Relaxed structures: amorphous SiO2/HfO2 with an oxide layer of 75% P and 25% Tl

Each slab has the added oxide between SiO2 below and HfO2 above. Learned potentials melted, quenched and relaxed it. DFT then relaxed only its middle, for up to 12 steps.

A slab (Hf24O112P6Si24Tl2), relaxed in r2SCAN:
168
Lattice="10.5 0 0 0 10.5 0 0 0 30" pbc="T T F"
O 3.78 10.468 5.182
O 1.109 0.936 5.261
O 6.567 9.819 5.441
O 9.047 0.356 5.471
O 8.426 7.992 5.599
Si 2.573 0.771 5.941
Si 8.095 9.594 5.973
Si 10.237 1.318 6.096
O 10.096 2.97 6.106
O 6.473 6.124 6.098
Si 5.128 10.182 6.106
O 3.135 2.263 6.28
O 8.878 5.301 6.345
Si 7.968 6.648 6.455
O 5.051 3.951 6.625
O 5.435 1.147 6.788
O 4.681 8.892 6.991
Si 4.541 2.48 7.076
Si 9.962 4.317 7.068
Si 5.628 5.337 7.248
O 0.673 5.413 7.348
O 2.347 10.496 7.377
O 8.275 9.634 7.586
O 10.433 0.871 7.65
O 2.32 7.533 7.766
O 4.578 6.407 7.856
O 7.896 7.128 8.024
Si 3.906 7.888 8.005
Si 0.96 6.769 8.241
O 10.276 7.886 8.229
O 6.603 4.826 8.447
Si 1.273 0.52 8.481
O 9.624 3.639 8.515
Si 8.754 8.41 8.537
O 4.354 2.448 8.683
O 1.907 1.812 9.255
O 4.017 8.63 9.433
O 0.903 9.985 9.666
Si 3.181 2.673 9.77
O 1.116 6.256 9.798
O 2.767 4.232 9.946
Si 9.168 3.337 10.013
O 8.467 8.726 10.038
Si 6.701 4.965 10.074
O 8.317 1.951 10.226
O 8.213 4.552 10.501
O 6.423 6.463 10.614
Si 2.246 5.547 10.731
O 10.494 3.179 10.944
O 5.637 4.026 10.85
O 3.409 6.647 10.968
Si 3.73 8.233 10.975
O 3.836 2.167 11.172
Si 1.042 9.856 11.282
Si 8.692 8.956 11.604
O 2.487 9.136 11.561
Si 7.893 1.425 11.727
O 5.142 8.452 11.763
Si 5.146 2.858 11.867
O 10.3 8.96 11.863
O 7.981 10.347 11.912
O 0.893 0.83 11.967
Si 6.302 7.32 11.973
O 6.385 1.837 12.056
O 1.792 5.179 12.236
Si 0.094 2.221 12.269
O 7.783 7.86 12.369
O 9.056 1.983 12.721
O 5.796 6.399 13.228
O 4.72 3.367 13.329
O 0.881 3.049 13.403
Si 1.138 4.628 13.585
O 10.358 5.588 13.878
O 3.653 7.382 14.169
P 4.982 6.851 14.517
Tl 2.203 9.38 14.656
O 2.057 4.736 14.963
P 9.97 6.462 15.138
O 0.066 7.811 15.094
O 6.848 2.276 15.205
Hf 5.221 3.48 15.22
O 9.134 3.464 15.277
O 8.474 6.353 15.289
O 4.976 5.536 15.383
O 5.928 7.727 15.367
P 7.923 3.08 16.004
O 3.97 2.726 16.429
O 6.922 4.308 16.407
O 0.192 5.619 16.363
Tl 10.192 0.418 16.508
P 1.65 5.028 16.457
Hf 6.853 6.377 16.64
O 3.288 9.54 16.892
O 2.594 6.127 16.975
O 8.216 2.354 17.325
O 1.72 3.837 17.359
O 8.269 6.757 17.849
O 5.597 6.761 18.316
P 2.837 9.491 18.305
O 8.761 10.099 18.293
Hf 3.484 2.565 18.352
O 1.496 8.726 18.518
O 5.098 1.6 18.734
Hf 3.628 6.373 18.693
O 0.055 1.473 18.804
O 2.659 0.471 18.852
O 4.264 4.454 18.939
O 10.045 4.513 19.069
O 3.845 8.516 19.118
Hf 8.968 2.651 19.187
O 7.493 4.268 19.507
Hf 8.67 6.015 19.572
O 9.511 8.081 19.637
P 8.806 9.489 19.634
O 1.994 6.26 19.961
O 2.172 2.865 20.088
O 7.348 9.291 20.137
O 7.715 1.595 20.221
Hf 1.089 1.064 20.422
Hf 5.795 4.702 20.433
Hf 0.946 8.037 20.432
Hf 5.718 8.077 20.404
Hf 5.887 1.106 20.457
Hf 0.925 4.474 20.496
O 7.076 6.499 20.679
O 4.554 6.388 20.838
O 9.685 10.147 20.764
O 1.757 9.735 20.928
O 10.164 2.826 20.997
O 5.043 2.893 21.023
O 10.169 6.218 21.018
O 4.941 9.858 21.008
O 0.689 1.098 22.597
O 5.942 1.099 22.603
O 0.693 4.595 22.596
O 5.942 4.6 22.604
O 0.691 8.096 22.597
O 5.945 8.095 22.602
O 3.417 1.101 22.799
O 8.663 1.1 22.791
O 3.415 4.602 22.798
O 8.665 4.602 22.79
O 3.414 8.103 22.799
O 8.666 8.1 22.791
Hf 4.531 2.853 23.088
Hf 9.779 2.85 23.077
Hf 4.529 6.353 23.09
Hf 9.781 6.351 23.078
Hf 4.531 9.851 23.091
Hf 9.78 9.851 23.079
Hf 1.944 1.1 24.184
Hf 7.197 1.098 24.185
Hf 1.943 4.598 24.184
Hf 7.198 4.601 24.185
Hf 1.942 8.099 24.185
Hf 7.199 8.097 24.185
O 0.65 2.851 24.552
O 3.091 2.851 24.612
O 5.903 2.853 24.56
O 8.344 2.85 24.604
O 8.346 6.349 24.608
O 0.649 6.35 24.552
O 3.089 6.351 24.613
O 5.903 6.355 24.559
O 0.65 9.85 24.552
O 5.904 9.849 24.56
O 8.346 9.849 24.607
O 3.09 9.851 24.614

A slab (Hf24O112P6Si24Tl2), relaxed in r2SCAN:
168
Lattice="10.5 0 0 0 10.5 0 0 0 30" pbc="T T F"
O 0.8 4.905 5.149
O 2.121 7.28 5.133
O 3.674 9.359 5.439
O 4.831 1.484 5.543
O 0.813 2.128 5.495
O 10.127 7.461 5.504
O 3.021 3.514 5.61
Si 0.868 6.426 5.717
O 6.137 9.443 5.774
Si 1.425 3.586 5.898
O 0.05 10.174 5.907
Si 4.831 10.38 6.017
Si 3.241 7.932 6.105
Si 4.372 2.923 6.299
O 5.405 4.219 6.283
O 4.287 6.705 6.29
O 6.742 6.724 6.526
Si 9.913 8.779 6.458
Si 0.687 0.964 6.645
O 8.355 8.876 6.688
Si 6.857 8.357 6.77
Si 5.452 5.758 6.896
O 1.055 6.288 7.336
O 2.126 0.716 7.387
O 1.073 3.748 7.473
O 2.691 8.242 7.623
O 4.603 10.493 7.609
O 4.023 2.496 7.842
O 10.264 1.556 7.868
O 0.096 8.623 7.92
Si 3.498 0.993 8.24
Si 1.317 7.613 8.226
O 6.269 8.581 8.256
O 5.309 5.519 8.503
Si 0.381 2.865 8.627
O 9.746 3.699 9.383
O 7.003 0.559 9.549
Si 6.639 9.454 9.547
O 1.519 2.405 9.667
O 3.603 0.683 9.806
O 1.244 7.339 9.781
O 8.077 8.806 9.952
Si 5.309 5.704 10.191
O 5.337 9.286 10.548
O 3.939 6.505 10.596
O 6.685 6.416 10.741
O 2.011 4.745 10.759
Si 3.93 10.025 10.896
Si 7.321 1.208 11.031
Si 9.392 3.638 10.966
O 2.609 9.153 10.964
O 8.222 2.538 11.11
Si 1.72 3.183 11.077
Si 1.298 8.256 11.125
O 5.264 4.459 11.34
O 8.939 5.145 11.315
O 10.458 9.143 11.279
Si 8.832 9.103 11.353
O 5.851 1.667 11.52
Si 2.725 5.942 11.571
O 3.011 2.494 11.721
O 0.238 3.17 11.78
Si 7.914 6.283 11.822
O 8.133 0.009 11.855
Si 4.403 1.807 12.248
O 1.714 7.076 12.162
O 8.515 7.738 12.164
O 4.026 0.23 12.384
Si 4.7 4.399 12.919
O 3.374 5.298 12.903
O 7.614 5.806 13.343
O 4.715 2.86 13.43
O 5.504 5.128 14.145
O 1.135 9.564 14.172
O 0.929 1.581 14.548
P 7.007 5.034 14.532
Tl 3.966 8.57 14.466
O 7.568 3.62 14.634
O 2.06 3.859 14.818
P 1.28 0.122 15.182
P 1.059 2.937 15.391
O 10.157 3.53 15.425
O 2.818 0.316 15.557
O 7.297 5.649 15.871
O 5.864 8.91 16.033
O 4.383 3.333 16.407
O 0.483 0.043 16.479
Hf 8.53 3.925 16.541
O 1.527 2.465 16.84
Tl 2.466 5.57 16.818
Hf 3.448 1.404 17.138
O 9.777 5.546 17.154
P 6.114 9.622 17.315
O 6.605 2.884 17.382
O 7.436 10.421 17.409
O 5.015 0.253 17.507
O 9.167 2.235 17.483
P 5.193 3.54 17.689
Hf 0.316 1.068 18.347
O 5.427 4.878 18.336
O 2.42 0.42 18.534
O 7.98 4.966 18.613
P 9.367 5.702 18.628
O 6.061 8.709 18.565
Hf 7.633 1.493 18.689
O 4.244 2.726 18.667
O 10.332 9.833 19.108
O 9.248 7.103 19.201
O 10.314 4.816 19.43
O 1.246 2.367 19.713
O 3.022 5.189 19.75
O 3.254 8.246 19.776
O 9.27 1.716 19.888
O 6.616 2.773 19.916
O 6.754 0.317 20.148
Hf 6.524 4.875 20.235
Hf 2.951 10.099 20.334
Hf 2.931 3.341 20.497
Hf 10.142 8.507 20.549
O 5.963 6.714 20.572
Hf 6.417 8.654 20.556
O 3.87 1.443 20.793
Hf 10.077 3.331 20.765
Hf 2.799 6.746 20.912
O 0.949 7.017 20.864
O 8.287 9.004 21.244
Hf 5.776 1.624 21.253
O 4.875 3.98 21.296
O 8.268 4.33 21.279
O 4.815 9.64 21.343
O 1.285 9.694 21.311
O 1.324 4.148 21.432
O 3.006 2.88 22.922
O 6.503 2.881 22.924
O 10.005 2.876 22.926
O 3.005 8.128 22.938
O 6.503 8.129 22.938
O 10.004 8.125 22.937
O 10.006 0.148 23.13
O 3.006 0.154 23.125
O 6.508 0.154 23.128
O 3.005 5.406 23.123
O 6.51 5.406 23.128
O 10.007 5.404 23.124
Hf 1.256 4.291 23.408
Hf 4.756 4.294 23.408
Hf 8.258 4.292 23.411
Hf 1.257 9.539 23.421
Hf 4.756 9.541 23.421
Hf 8.255 9.539 23.423
Hf 3.007 1.63 24.507
Hf 6.506 1.629 24.509
Hf 10.007 1.625 24.51
Hf 3.006 6.873 24.517
Hf 6.508 6.875 24.519
Hf 10.008 6.872 24.517
O 1.257 0.481 24.94
O 4.756 0.483 24.938
O 8.256 0.48 24.943
O 1.259 2.92 24.879
O 4.752 2.922 24.879
O 8.252 2.918 24.881
O 1.255 5.726 24.939
O 4.756 5.727 24.937
O 8.261 5.725 24.942
O 1.256 8.167 24.893
O 4.755 8.167 24.893
O 8.251 8.166 24.895

A slab (Hf24O112P6Si24Tl2), relaxed in r2SCAN:
168
Lattice="10.5 0 0 0 10.5 0 0 0 30" pbc="T T F"
O 8.537 1.519 5.286
O 7.627 9.33 5.322
O 7.318 6.586 5.388
O 9.685 7.836 5.518
O 0.241 3.421 5.628
O 8.149 4.062 5.561
O 1.026 5.926 5.792
Si 9.214 2.897 5.945
O 5.529 4.662 5.933
Si 7.677 0.293 6.016
Si 8.112 7.9 5.952
Si 7.079 5.138 6.122
O 2.837 4.144 6.18
O 6.146 0.677 6.45
Si 1.261 4.443 6.43
Si 0.442 7.311 6.371
O 1.574 8.473 6.636
Si 4.309 4.074 6.858
O 4.557 2.524 7.171
O 8.451 0.153 7.434
O 9.367 2.627 7.543
O 7.882 7.853 7.573
O 7.405 5.312 7.714
Si 5.653 1.527 7.769
O 10.353 6.924 7.821
O 3.285 7.091 7.934
O 0.984 4.418 8.049
Si 2.449 8.462 8.02
Si 8.473 1.536 8.303
O 4.376 4.827 8.293
O 7.002 2.208 8.373
O 3.362 9.729 8.368
Si 7.291 6.694 8.562
O 2.206 1.895 8.679
O 5.745 7.101 8.71
Si 4.351 6.326 8.869
O 4.841 0.998 9.068
Si 3.246 0.669 9.161
Si 1.533 3.333 9.217
Si 0.053 7.676 9.275
O 1.506 8.338 9.315
O 9.557 8.922 9.484
O 8.767 0.939 9.789
O 8.012 6.359 9.942
O 0.255 3.075 10.205
O 2.656 3.991 10.203
O 3.807 6.599 10.364
O 10.453 6.667 10.544
Si 8.837 9.956 10.476
O 2.814 0.355 10.676
O 7.427 9.194 10.846
Si 9.043 6.203 11.193
Si 10.416 3.552 11.738
O 9.252 4.696 11.744
O 5.973 6.827 11.695
Si 2.813 3.94 11.838
O 9.692 10.204 11.827
Si 4.367 6.572 11.88
Si 7.035 8.051 11.97
Si 2.893 0.856 12.207
O 3.31 2.428 12.214
O 8.424 7.232 12.3
O 1.29 4.125 12.401
O 3.84 5.095 12.362
O 9.882 2.264 12.572
O 1.436 0.607 12.888
Si 10.317 0.733 12.902
O 3.909 7.801 12.868
O 4.032 10.47 12.945
O 6.285 8.953 13.086
Si 4.715 9.09 13.511
Tl 6.311 2.022 13.865
O 9.682 0.247 14.314
O 4.475 3.262 14.636
O 4.757 9.285 15.105
Tl 1.905 9.242 15.408
O 7.599 10.12 15.533
P 9.1 10.427 15.741
O 1.406 1.256 15.843
O 6.136 6.949 15.848
P 4.11 3.225 16.088
O 0.096 3.511 16.083
O 2.52 3.449 16.229
O 2.586 6.639 16.205
O 0.014 6.336 16.318
O 9.816 9.194 16.272
P 1.235 2.571 16.494
O 8.008 5.309 16.485
Hf 6.131 9.073 16.522
O 9.251 1.167 16.596
O 4.469 1.843 16.695
O 4.673 4.424 16.855
P 7.069 6.428 16.91
P 1.374 6.463 17.012
O 7.763 7.802 17.3
Hf 9.685 4.724 17.514
O 4.848 8.093 17.769
O 1.33 5.217 18.04
O 0.975 2.418 18.075
O 1.184 7.582 18.12
O 5.903 10.354 18.164
O 6.442 5.966 18.289
Hf 9.623 8.361 18.371
O 8.459 10.057 18.432
O 8.86 3.171 18.54
O 0.436 10.056 18.55
Hf 9.651 1.214 18.676
O 3.432 3.093 18.704
Hf 4.635 1.436 18.782
O 5.917 3.022 18.773
O 9.294 6.306 18.807
Hf 4.572 4.716 18.919
P 4.361 8.105 19.184
O 3.645 6.761 19.394
O 3.385 9.237 19.417
Hf 7.1 10.051 19.932
O 2.946 1.15 20.006
Hf 1.89 3.002 20.009
Hf 1.561 6.242 20.002
Hf 7.393 3.095 20.115
Hf 7.543 6.323 20.123
O 8.226 8.269 20.111
Hf 1.652 10.07 20.087
O 8.258 1.24 20.21
O 5.532 8.239 20.229
O 2.984 4.735 20.341
O 5.692 1.066 20.504
O 0.434 1.309 20.459
O 0.513 4.614 20.482
O 5.834 4.862 20.503
O 0.682 8.164 20.506
O 8.376 4.697 20.665
O 6.878 2.954 22.133
O 6.876 6.458 22.135
O 6.876 9.964 22.131
O 1.631 2.949 22.154
O 1.629 6.453 22.156
O 1.63 9.956 22.155
O 4.349 2.956 22.337
O 9.603 2.95 22.341
O 4.347 6.457 22.333
O 9.604 6.454 22.344
O 4.347 9.957 22.335
O 9.603 9.953 22.339
Hf 0.221 1.202 22.636
Hf 5.466 1.207 22.616
Hf 0.218 4.702 22.638
Hf 5.465 4.707 22.616
Hf 0.219 8.205 22.638
Hf 5.464 8.209 22.614
Hf 2.885 2.953 23.735
Hf 8.126 2.952 23.722
Hf 2.886 6.455 23.736
Hf 8.127 6.455 23.723
Hf 2.885 9.955 23.736
Hf 8.127 9.956 23.72
O 1.59 1.206 24.113
O 6.834 1.211 24.092
O 1.588 4.704 24.112
O 6.833 4.709 24.09
O 1.59 8.206 24.113
O 6.834 8.214 24.085
O 4.035 1.204 24.153
O 9.276 1.201 24.154
O 4.033 4.706 24.151
O 9.273 4.702 24.154
O 4.034 8.205 24.152
O 9.274 8.205 24.156

A slab (Hf24O112P6Si24Tl2), relaxed in r2SCAN:
168
Lattice="10.5 0 0 0 10.5 0 0 0 30" pbc="T T F"
O 0.289 7.352 5.2
O 8.168 8.371 5.199
O 5.524 9.154 5.33
O 7.539 0.433 5.359
O 8.546 5.795 5.408
O 2.95 8.216 5.405
O 7.878 3.098 5.734
Si 9.219 7.242 5.733
Si 7.068 9.426 5.8
O 3.415 0.221 6.061
O 9.895 1.526 6.127
O 10.325 4.081 6.105
Si 1.636 7.568 6.127
Si 4.06 9.236 6.06
Si 8.265 1.59 6.236
Si 8.732 4.411 6.227
O 1.94 2.366 6.254
Si 0.412 2.685 6.67
O 2.099 6.208 6.899
Si 2.875 1.327 7.105
O 1.203 8.597 7.316
O 9.375 7.399 7.351
O 7.112 9.356 7.432
O 4.313 8.902 7.611
O 7.849 1.303 7.814
O 4.19 2.051 7.75
O 8.316 4.594 7.771
Si 10.303 8.498 8.114
O 9.588 9.929 8.064
O 1.874 0.763 8.295
O 0.317 2.795 8.299
O 5.764 4.244 8.3
O 3.12 4.274 8.325
Si 2.657 5.803 8.374
Si 8.041 10.284 8.4
Si 4.426 3.384 8.653
O 3.954 6.67 8.83
Si 7.212 4.645 8.96
Si 4.111 8.274 9.06
Si 1.072 1.763 9.296
O 1.45 5.913 9.422
O 10.364 8.006 9.639
O 6.878 6.1 9.693
O 2.805 8.79 9.897
O 5.372 8.758 9.94
O 7.705 10.046 9.929
O 2.216 2.51 10.105
O 4.545 2.995 10.24
O 7.947 3.84 10.187
O 0.194 1.018 10.439
Si 0.441 6.689 10.392
Si 6.596 9.31 10.816
O 9.783 5.707 10.858
Si 3.267 2.641 11.327
Si 6.714 6.467 11.263
Si 8.769 4.551 11.431
Si 2.272 8.638 11.418
O 1.303 7.357 11.605
O 7.19 7.999 11.559
O 5.102 6.406 11.728
O 3.118 4.183 11.943
O 6.201 10.442 11.886
Si 0.761 0.854 11.979
O 1.594 9.954 11.998
O 4.151 1.521 12.233
O 7.587 5.463 12.175
O 3.64 8.396 12.331
O 9.572 3.57 12.364
O 1.771 2.07 12.455
Si 5.575 1.079 12.781
P 4.357 7.137 12.899
O 10.167 0.989 13.138
O 3.091 6.256 13.258
O 6.337 2.468 13.369
P 2.948 4.669 13.391
Hf 0.146 2.807 13.931
O 1.58 4.368 13.945
O 5.244 7.481 14.013
O 4.139 4.252 14.187
O 5.858 0.486 14.385
P 6.197 1.958 14.877
O 9.217 3.941 14.958
Tl 7.55 7.299 14.998
O 6.82 4.665 15.437
Tl 2.776 0.05 15.536
O 7.536 2.24 15.633
O 0.48 1.869 15.741
O 5.042 2.391 15.702
P 8.029 3.858 15.885
Hf 4.616 4.446 16.233
O 4.254 6.485 16.439
O 2.862 3.991 16.85
Si 0.412 1.544 17.348
O 8.431 4.108 17.312
O 1.884 6.421 17.357
P 3.273 7.015 17.501
O 3.267 8.543 17.605
O 1.54 0.379 17.688
O 6.14 8.544 17.758
O 9.569 0.827 17.919
O 5.544 4.049 17.863
O 8.473 7.323 18
O 0.682 2.903 18.202
Hf 1.802 4.5 18.414
P 7.135 7.753 18.613
O 3.957 0.774 18.902
O 3.795 6.296 18.859
O 7.034 0.903 19.081
Hf 8.597 5.332 19.102
O 0.088 5.58 19.1
O 6.634 6.374 19.101
Hf 2.345 9.891 19.262
Hf 5.519 10.085 19.266
Hf 8.878 10.33 19.474
O 3.189 3.718 19.703
Hf 5.306 4.679 19.677
O 7.349 8.791 19.774
O 7.451 3.908 19.926
O 1.865 8.074 19.88
O 10.103 8.948 20.013
O 4.188 8.962 20.195
Hf 3.648 1.969 20.643
Hf 0.173 7.097 20.643
Hf 7.055 2.112 20.742
Hf 3.49 7.18 20.78
O 2.12 0.603 20.862
O 5.297 3.146 20.941
O 8.912 6.098 20.941
O 5.406 0.689 21.084
O 8.729 0.915 21.087
O 1.846 5.997 21.194
O 5.061 5.991 21.171
O 0.069 1.97 22.802
O 3.57 1.975 22.804
O 7.066 1.972 22.802
O 0.071 7.22 22.8
O 3.562 7.223 22.798
O 7.069 7.22 22.8
O 0.069 4.692 22.989
O 3.568 4.697 22.993
O 7.069 4.695 22.994
O 0.069 9.944 22.991
O 3.569 9.949 22.995
O 7.069 9.945 22.992
Hf 1.82 0.565 23.285
Hf 5.32 0.565 23.286
Hf 8.819 0.562 23.285
Hf 1.818 5.814 23.282
Hf 5.318 5.812 23.282
Hf 8.82 5.812 23.282
Hf 0.069 3.228 24.384
Hf 3.568 3.229 24.387
Hf 7.069 3.227 24.385
Hf 0.069 8.477 24.383
Hf 3.567 8.477 24.383
Hf 7.068 8.477 24.382
O 5.315 7.187 24.749
O 1.819 1.937 24.758
O 5.319 1.938 24.759
O 8.818 1.936 24.754
O 1.816 4.379 24.811
O 5.318 4.379 24.811
O 8.82 4.378 24.812
O 1.818 7.186 24.756
O 8.82 7.186 24.752
O 1.817 9.628 24.812
O 5.319 9.627 24.812
O 8.818 9.627 24.811

A slab (Hf24O112P6Si24Tl2), relaxed in r2SCAN:
168
Lattice="10.5 0 0 0 10.5 0 0 0 30" pbc="T T F"
O 8.62 4.161 5.165
O 0.747 5.16 5.323
O 5.714 4.137 5.357
O 2.702 7.331 5.45
O 5.277 7.773 5.637
O 3.892 2.138 5.785
Si 7.195 4.681 5.835
O 7.341 6.293 5.774
Si 10.064 4.243 5.985
Si 2.022 5.938 6.04
O 3.81 9.864 5.962
O 3.202 4.806 6.073
Si 4.367 3.67 6.208
Si 3.845 8.242 6.205
O 0.061 2.708 6.334
O 7.486 8.92 6.423
Si 6.628 7.547 6.491
O 9.301 0.423 6.603
Si 3.911 0.792 6.743
O 9.757 8.275 7.336
Si 8.727 9.537 7.254
O 7.202 4.192 7.373
O 9.688 4.899 7.436
O 1.394 6.51 7.422
Si 9.943 1.676 7.458
O 5.21 1.019 7.739
O 2.667 0.768 7.754
O 4.679 3.568 7.797
O 3.847 7.892 7.809
O 6.277 7.185 8.058
Si 0.535 7.675 8.143
Si 8.517 4.153 8.293
O 8.979 2.593 8.41
O 1.433 8.998 8.387
O 0.371 0.977 8.589
Si 5.148 2.332 8.726
O 8.257 10.079 8.705
Si 1.675 0.043 8.791
Si 4.896 7.31 8.915
O 6.525 2.619 9.537
O 0.032 6.993 9.519
O 8.232 4.998 9.618
O 4.415 5.897 9.593
O 4.037 2.115 9.889
O 4.983 8.341 10.172
Si 8.402 10.051 10.293
O 2.201 10.482 10.309
O 2.035 5.676 10.697
O 7.652 8.677 10.693
O 9.938 9.815 10.787
Si 0.592 6.343 10.891
O 7.822 0.888 11.014
Si 3.615 5.555 10.988
Si 7.015 2.298 11.068
Si 8.479 4.998 11.212
O 10.069 5.212 11.442
Si 4.127 2.464 11.475
O 3.89 4.078 11.598
O 7.902 3.539 11.67
Si 4.725 8.195 11.775
O 7.759 6.293 11.919
O 0.703 7.606 11.904
Si 2.519 10.471 11.89
O 5.659 2.155 11.957
O 4.069 6.723 12.04
Si 7.664 7.915 12.112
Si 10.437 9.018 12.116
O 3.087 1.466 12.245
O 3.709 9.382 12.226
O 6.134 8.239 12.649
O 1.143 9.996 12.696
O 9.002 8.568 12.876
O 0.935 3.345 14.191
O 5.406 0.469 15.122
Tl 4.642 8.614 15.265
P 1.447 3.725 15.499
O 2.977 3.926 15.612
O 6.875 7.897 16.201
O 7.549 1.145 16.251
P 5.911 1.169 16.317
O 0.667 4.839 16.252
O 5.565 2.676 16.386
O 1.156 2.437 16.578
Tl 0.721 8.563 16.602
O 8.991 3.025 16.921
O 8.704 6.27 16.865
Hf 4.418 4.199 17.054
O 3.37 5.995 17.122
P 7.283 6.833 17.143
O 6.257 5.604 17.244
O 2.659 0.615 17.36
P 8.521 1.647 17.366
O 9.656 0.648 17.529
O 5.623 0.494 17.657
P 2.058 1.961 17.737
Hf 9.715 4.703 17.695
O 3.178 8.421 17.771
O 3.077 3.034 18.047
P 3.155 6.956 18.281
O 7.798 1.771 18.727
O 7.34 7.236 18.665
O 5.065 4.036 19.024
O 0.518 4.26 19.033
O 1.797 6.806 18.962
O 1.341 1.664 19.11
O 8.125 4.511 19.207
O 4.381 6.683 19.228
O 1.057 9.428 19.232
Hf 3.114 10.141 19.173
O 4.871 9.248 19.42
O 8.149 9.739 19.429
Hf 6.368 5.541 19.494
Hf 9.98 0.142 19.598
Hf 6.294 0.249 19.661
O 4.214 1.216 19.916
O 9.809 1.843 20.633
O 9.805 7.122 20.551
Hf 4.675 2.966 20.746
Hf 0.91 3.28 20.66
Hf 8.154 3.119 20.751
Hf 1.163 7.911 20.794
Hf 8.148 8.167 20.79
O 6.516 1.826 20.894
O 6.408 6.95 20.98
Hf 4.562 7.943 20.961
O 2.844 3.773 21.131
O 2.841 9.505 21.118
O 6.364 4.314 21.22
O 2.844 6.988 21.336
O 6.405 9.535 21.333
O 9.894 9.556 21.303
O 9.806 4.259 21.359
O 1.111 3.111 22.917
O 4.609 3.116 22.914
O 8.118 3.11 22.917
O 1.114 8.36 22.925
O 4.613 8.364 22.922
O 8.122 8.359 22.925
O 1.11 0.388 23.12
O 4.612 0.39 23.114
O 8.114 0.386 23.119
O 1.113 5.638 23.118
O 4.614 5.642 23.11
O 8.115 5.639 23.114
Hf 2.863 4.528 23.398
Hf 6.363 4.529 23.398
Hf 9.864 4.525 23.402
Hf 2.86 9.776 23.407
Hf 6.362 9.777 23.406
Hf 9.864 9.774 23.411
Hf 1.111 1.865 24.505
Hf 4.611 1.865 24.499
Hf 8.112 1.863 24.503
Hf 1.114 7.111 24.509
Hf 4.615 7.112 24.504
Hf 8.117 7.11 24.508
O 2.862 0.72 24.929
O 6.36 0.719 24.927
O 9.86 0.717 24.933
O 2.86 3.16 24.873
O 6.36 3.159 24.869
O 9.861 3.159 24.878
O 2.867 5.965 24.926
O 6.364 5.966 24.925
O 9.863 5.964 24.93
O 2.862 8.408 24.881
O 6.365 8.408 24.878
O 9.867 8.406 24.887
